Relaxed structures: P63/mmc NbSe2(0001) on P63/mmc InSe(0001)

4 cells of NbSe2(0001) on 3 of InSe(0001), with [2-1-10] along [1-100]; the film is strained by +0.6% and +0.6% in the plane and −0.4% along its normal. The learned potential PET-MAD placed the film on the substrate, for up to three pairs of terminations. DFT then relaxed up to 6 Å on each side of the interface, with the rest of the substrate held and the rest of the film rigid, and the same atoms of each slab alone.

The interface (18 In, 8 Nb and 34 Se atoms), relaxed in r2SCAN+rVV10:
60
Lattice="0 6.9726 0 -6.0385 -3.4863 0 0 0 50.4" pbc="T T F"
Se -6.032 -1.156 7.687
Se -2.006 -1.156 7.687
Se -4.019 2.33 7.687
In -4.02 -2.317 8.956
In -6.033 1.17 8.956
In -2.007 1.17 8.956
In -4.026 -2.324 11.754
In -2.013 1.162 11.754
In 0 4.648 11.754
Se -2.013 -1.162 13.022
Se -4.026 2.324 13.022
Se 0 2.324 13.022
Se -4.026 -2.324 16.151
Se -2.013 1.162 16.151
Se 0 4.648 16.151
In -2.013 -1.162 17.418
In -4.026 2.324 17.418
In 0 2.324 17.418
In -2.013 -1.162 20.209
In -4.026 2.324 20.209
In 0 2.324 20.209
Se -4.026 -2.324 21.477
Se -2.013 1.162 21.477
Se 0 4.648 21.477
Se -2.013 -1.162 24.606
Se -4.026 2.324 24.606
Se 0 2.324 24.606
In -4.026 -2.325 25.871
In -2.012 1.163 25.855
In 0 4.648 25.871
In -2.012 1.163 28.625
In -4.031 4.645 28.659
In -0.002 4.642 28.658
Se -2.017 -1.146 29.899
Se -4.013 2.31 29.905
Se -0.014 2.313 29.914
Se -1.891 1.346 33.148
Se -4.897 -0.376 33.225
Se -4.918 3.084 33.243
Se -1.874 4.814 33.263
Nb -3.925 -2.131 34.874
Nb -0.916 -0.325 34.876
Nb -3.831 1.339 34.873
Nb -0.892 3 34.874
Se -4.905 -0.379 36.519
Se -4.909 3.079 36.509
Se -1.873 4.827 36.495
Se -1.889 1.35 36.582
Se -5.905 -2.127 39.542
Se -2.885 -0.384 39.542
Se -5.905 1.359 39.542
Se -2.885 3.102 39.542
Nb -3.892 -2.128 41.184
Nb -0.873 -0.385 41.184
Nb -3.892 1.358 41.184
Nb -0.873 3.101 41.184
Se -5.907 -2.128 42.846
Se -2.887 -0.385 42.846
Se -5.907 1.358 42.846
Se -2.887 3.101 42.846

The strained slab of P63/mmc NbSe2(0001) alone (8 Nb and 16 Se atoms), relaxed in r2SCAN+rVV10:
24
Lattice="0 6.9726 0 -6.0385 -3.4863 0 0 0 23.04" pbc="T T F"
Se -4.903 -0.383 6.707
Se -1.883 1.36 6.707
Se -4.903 3.103 6.707
Se -1.883 4.846 6.707
Nb -3.9 -2.133 8.372
Nb -0.881 -0.39 8.372
Nb -3.9 1.353 8.372
Nb -0.881 3.096 8.372
Se -4.902 -0.382 10.02
Se -1.883 1.361 10.02
Se -4.902 3.104 10.02
Se -1.883 4.847 10.02
Se -5.905 -2.127 12.989
Se -2.886 -0.383 12.989
Se -5.905 1.36 12.989
Se -2.886 3.103 12.989
Nb -3.893 -2.127 14.631
Nb -0.874 -0.384 14.631
Nb -3.893 1.359 14.631
Nb -0.874 3.102 14.631
Se -5.907 -2.127 16.293
Se -2.888 -0.384 16.293
Se -5.907 1.359 16.293
Se -2.888 3.102 16.293
